Relaxed structures from a DFT study of CH2CCHCHCHCHCC adsorbed on Si-terminated PtSi(011) (axes b < a < c)

They can include metastable forms and reference structures, such as a clean host or a free molecule. Learned potentials proposed many of the starting structures, and made any amorphous part.

A slab (C8H6Pt48Si48), relaxed in rev-vdW-DF2 with the first 48 atoms held:
110
Lattice="13.2958 0 0 -5.9615 11.8844 0 0 0 25" pbc="T T F"
Si 6.135 1.099 6
Si 12.101 1.52 6
Si 1.321 4.07 6
Si 7.286 4.491 6
Si -3.494 7.041 6
Si 2.472 7.462 6
Si 4.988 10.012 6
Si -2.342 10.433 6
Pt 3.877 0.831 6.859
Pt 8.06 2.352 6.859
Pt -0.938 3.802 6.859
Pt 3.245 5.323 6.859
Pt 7.544 6.773 6.859
Pt -1.569 8.294 6.859
Pt 2.729 9.744 6.859
Pt 6.912 11.265 6.859
Pt 10.164 0.376 7.21
Pt 1.167 1.826 7.21
Pt 5.35 3.347 7.21
Pt 9.648 4.797 7.21
Pt 0.535 6.318 7.21
Pt 4.834 7.768 7.21
Pt -4.279 9.289 7.21
Pt 0.019 10.739 7.21
Si 7.906 0.108 8.069
Si 10.422 2.658 8.069
Si 3.091 3.079 8.069
Si 5.607 5.629 8.069
Si -1.723 6.051 8.069
Si 0.793 8.601 8.069
Si 6.758 9.022 8.069
Si -4.021 11.572 8.069
Si 4.608 0.151 9.099
Si 7.124 2.701 9.099
Si -0.206 3.122 9.099
Si 2.31 5.672 9.099
Si 8.275 6.093 9.099
Si -2.505 8.643 9.099
Si 3.461 9.065 9.099
Si 5.977 11.615 9.099
Pt 0.567 0.984 9.958
Pt 4.866 2.433 9.958
Pt 9.049 3.955 9.958
Pt 0.051 5.405 9.958
Pt 4.234 6.926 9.958
Pt 8.533 8.376 9.958
Pt -0.58 9.897 9.958
Pt 3.719 11.347 9.958
Pt 11.165 1.965 10.241
Pt 5.794 9.359 10.249
Pt -3.237 10.888 10.227
Pt 6.949 0.468 10.263
Pt 2.134 3.433 10.285
Pt 6.365 4.945 10.271
Pt -2.692 6.417 10.268
Pt 1.548 7.91 10.268
Si 7.787 10.571 11.01
Si 2.849 1.299 11.13
Si 8.929 1.649 11.11
Si -1.977 4.267 11.085
Si 4.133 4.608 11.133
Si -0.688 7.582 11.115
Si 1.692 10.213 11.128
Si 6.51 7.231 11.168
Si -0.44 1.207 12.274
Si 5.524 1.665 12.294
Si 8.05 4.223 12.308
Si 0.75 4.558 12.304
Si 3.256 7.142 12.304
Si 9.227 7.543 12.306
Si -1.547 10.134 12.271
Si 4.334 10.522 12.275
Pt -3.893 9.877 12.859
Pt 10.508 0.972 12.989
Pt 0.916 6.886 13.034
Pt 6.624 10.801 13.035
Pt -1.247 3.377 13.146
Pt 5.745 3.978 13.059
Pt 10.041 5.374 13.101
Pt 5.222 8.336 13.119
Pt 0.393 11.354 13.053
Pt 3.587 0.434 13.215
Pt 7.821 1.908 13.193
Pt 1.507 2.337 13.165
Pt 3.023 4.824 13.224
Pt -1.76 7.843 13.226
Pt 2.418 9.312 13.208
Pt 7.291 6.43 13.303
Si 9.774 3.107 14.144
Si -0.973 5.686 14.105
Si -4.643 11.85 14.114
Si 3.838 2.698 14.194
Si 4.965 6.1 14.17
Si 7.542 8.835 14.152
Si 0.151 9.081 14.162
Si 2.659 11.628 14.155
C -5.365 11.149 15.699
H 0.212 2.007 15.838
C -0.699 5.114 15.785
C 8.003 9.63 15.874
H -4.28 9.291 16.148
C -0.018 0.039 16.69
C -0.143 1.43 16.703
H 7.305 9.306 16.664
C -0.751 4.376 16.778
H 6.907 11.389 17.559
C -0.687 2.135 17.788
C -0.915 3.506 17.845
H 12.331 1.556 18.674
H -1.318 3.925 18.772

A slab (C8H6Pt48Si48), relaxed in rev-vdW-DF2 with the first 48 atoms held:
110
Lattice="13.2958 0 0 -5.9615 11.8844 0 0 0 25" pbc="T T F"
Si 6.135 1.099 6
Si 12.101 1.52 6
Si 1.321 4.07 6
Si 7.286 4.491 6
Si -3.494 7.041 6
Si 2.472 7.462 6
Si 4.988 10.012 6
Si -2.342 10.433 6
Pt 3.877 0.831 6.859
Pt 8.06 2.352 6.859
Pt -0.938 3.802 6.859
Pt 3.245 5.323 6.859
Pt 7.544 6.773 6.859
Pt -1.569 8.294 6.859
Pt 2.729 9.744 6.859
Pt 6.912 11.265 6.859
Pt 10.164 0.376 7.21
Pt 1.167 1.826 7.21
Pt 5.35 3.347 7.21
Pt 9.648 4.797 7.21
Pt 0.535 6.318 7.21
Pt 4.834 7.768 7.21
Pt -4.279 9.289 7.21
Pt 0.019 10.739 7.21
Si 7.906 0.108 8.069
Si 10.422 2.658 8.069
Si 3.091 3.079 8.069
Si 5.607 5.629 8.069
Si -1.723 6.051 8.069
Si 0.793 8.601 8.069
Si 6.758 9.022 8.069
Si -4.021 11.572 8.069
Si 4.608 0.151 9.099
Si 7.124 2.701 9.099
Si -0.206 3.122 9.099
Si 2.31 5.672 9.099
Si 8.275 6.093 9.099
Si -2.505 8.643 9.099
Si 3.461 9.065 9.099
Si 5.977 11.615 9.099
Pt 0.567 0.984 9.958
Pt 4.866 2.433 9.958
Pt 9.049 3.955 9.958
Pt 0.051 5.405 9.958
Pt 4.234 6.926 9.958
Pt 8.533 8.376 9.958
Pt -0.58 9.897 9.958
Pt 3.719 11.347 9.958
Pt 6.945 0.475 10.269
Pt 11.178 1.966 10.261
Pt 2.141 3.442 10.268
Pt 6.361 4.936 10.262
Pt -2.674 6.412 10.256
Pt 1.55 7.903 10.255
Pt 5.799 9.388 10.27
Pt -3.266 10.882 10.267
Si 2.847 1.298 11.125
Si 8.941 1.648 11.107
Si -1.964 4.27 11.117
Si 4.132 4.607 11.123
Si 6.506 7.241 11.101
Si -0.681 7.58 11.114
Si 1.696 10.207 11.089
Si 7.793 10.56 11.121
Si -0.42 1.218 12.288
Si 5.546 1.623 12.287
Si 8.061 4.192 12.275
Si 0.728 4.604 12.291
Si 3.265 7.143 12.291
Si 9.207 7.58 12.292
Si -1.571 10.123 12.288
Si 4.422 10.53 12.29
Pt 10.535 0.961 13.028
Pt 5.737 3.931 13.033
Pt 10.033 5.397 13.041
Pt 0.929 6.913 13.026
Pt -3.908 9.881 13.046
Pt 1.56 2.421 13.051
Pt 5.23 8.351 13.116
Pt 0.414 11.316 13.078
Pt 3.595 0.409 13.199
Pt 7.846 1.915 13.206
Pt -1.237 3.381 13.192
Pt 3.033 4.854 13.208
Pt 7.242 6.364 13.173
Pt -1.779 7.829 13.199
Pt 2.449 9.33 13.156
Pt 6.708 10.821 13.231
Si 9.783 3.136 14.147
Si 0.166 9.065 14.134
Si 2.657 11.65 14.09
Si 1.312 0.171 14.159
Si 3.833 2.704 14.178
Si -0.98 5.672 14.166
Si 4.97 6.085 14.165
Si 7.487 8.667 14.153
H -3.545 7.368 15.505
C 3.009 11.31 15.812
C 7.884 8.328 15.982
H 5.464 9.738 16.028
C 9.042 7.684 16.271
C 3.38 10.928 16.922
C 5.84 9.398 16.999
C 7.005 8.702 17.071
H 9.313 7.464 17.31
H 7.347 8.383 18.066
C 3.903 10.444 18.124
C 5.067 9.724 18.158
H 5.433 9.377 19.128
H 3.364 10.651 19.052

A slab (C8H6Pt48Si48), relaxed in rev-vdW-DF2 with the first 48 atoms held:
110
Lattice="13.2958 0 0 -5.9615 11.8844 0 0 0 25" pbc="T T F"
Si 6.135 1.099 6
Si 12.101 1.52 6
Si 1.321 4.07 6
Si 7.286 4.491 6
Si -3.494 7.041 6
Si 2.472 7.462 6
Si 4.988 10.012 6
Si -2.342 10.433 6
Pt 3.877 0.831 6.859
Pt 8.06 2.352 6.859
Pt -0.938 3.802 6.859
Pt 3.245 5.323 6.859
Pt 7.544 6.773 6.859
Pt -1.569 8.294 6.859
Pt 2.729 9.744 6.859
Pt 6.912 11.265 6.859
Pt 10.164 0.376 7.21
Pt 1.167 1.826 7.21
Pt 5.35 3.347 7.21
Pt 9.648 4.797 7.21
Pt 0.535 6.318 7.21
Pt 4.834 7.768 7.21
Pt -4.279 9.289 7.21
Pt 0.019 10.739 7.21
Si 7.906 0.108 8.069
Si 10.422 2.658 8.069
Si 3.091 3.079 8.069
Si 5.607 5.629 8.069
Si -1.723 6.051 8.069
Si 0.793 8.601 8.069
Si 6.758 9.022 8.069
Si -4.021 11.572 8.069
Si 4.608 0.151 9.099
Si 7.124 2.701 9.099
Si -0.206 3.122 9.099
Si 2.31 5.672 9.099
Si 8.275 6.093 9.099
Si -2.505 8.643 9.099
Si 3.461 9.065 9.099
Si 5.977 11.615 9.099
Pt 0.567 0.984 9.958
Pt 4.866 2.433 9.958
Pt 9.049 3.955 9.958
Pt 0.051 5.405 9.958
Pt 4.234 6.926 9.958
Pt 8.533 8.376 9.958
Pt -0.58 9.897 9.958
Pt 3.719 11.347 9.958
Pt 6.953 0.502 10.222
Pt 5.802 9.383 10.25
Pt 11.168 1.956 10.299
Pt 2.136 3.446 10.261
Pt 6.358 4.928 10.263
Pt -2.673 6.412 10.263
Pt 1.532 7.889 10.251
Pt -3.265 10.875 10.263
Si 1.735 10.207 11.024
Si 2.83 1.304 11.118
Si 8.945 1.636 11.143
Si -1.976 4.27 11.132
Si 4.125 4.604 11.128
Si 6.521 7.228 11.083
Si 7.789 10.569 11.094
Si -0.691 7.568 11.161
Si -0.489 1.237 12.303
Si 5.519 1.66 12.27
Si 8.071 4.175 12.29
Si 0.685 4.631 12.306
Si 3.227 7.109 12.275
Si 9.247 7.582 12.292
Si -1.611 10.139 12.303
Si 4.386 10.534 12.285
Pt 0.408 11.343 12.837
Pt 1.512 2.446 13.032
Pt 5.739 3.943 13.046
Pt 5.234 8.325 13.02
Pt 10.027 5.416 13.07
Pt 0.875 6.914 13.131
Pt 2.461 9.274 13.071
Pt -3.929 9.891 13.052
Pt 3.549 0.432 13.194
Pt 10.468 0.88 13.215
Pt 7.846 1.901 13.231
Pt -1.287 3.371 13.217
Pt 3.01 4.859 13.215
Pt 7.262 6.367 13.175
Pt 6.681 10.837 13.178
Pt -1.762 7.89 13.292
Si 4.967 6.103 14.13
Si 7.481 8.668 14.069
Si 0.246 9.211 14.118
Si 1.265 0.199 14.15
Si 3.802 2.711 14.159
Si 9.751 3.145 14.198
Si -1.013 5.674 14.184
Si 2.48 11.533 14.175
C 2.033 10.547 15.723
C 0.58 10.082 15.82
C 7.443 8.707 15.859
H 4.838 10.197 15.924
H -0.147 10.903 15.924
H 0.457 9.389 16.667
C 4.252 10.077 16.843
C 2.871 10.185 16.798
C 6.961 8.979 16.963
H 2.348 9.876 17.715
C 4.924 9.71 18.033
C 6.231 9.262 18.111
H 4.356 9.759 18.967
H 6.673 9.055 19.088
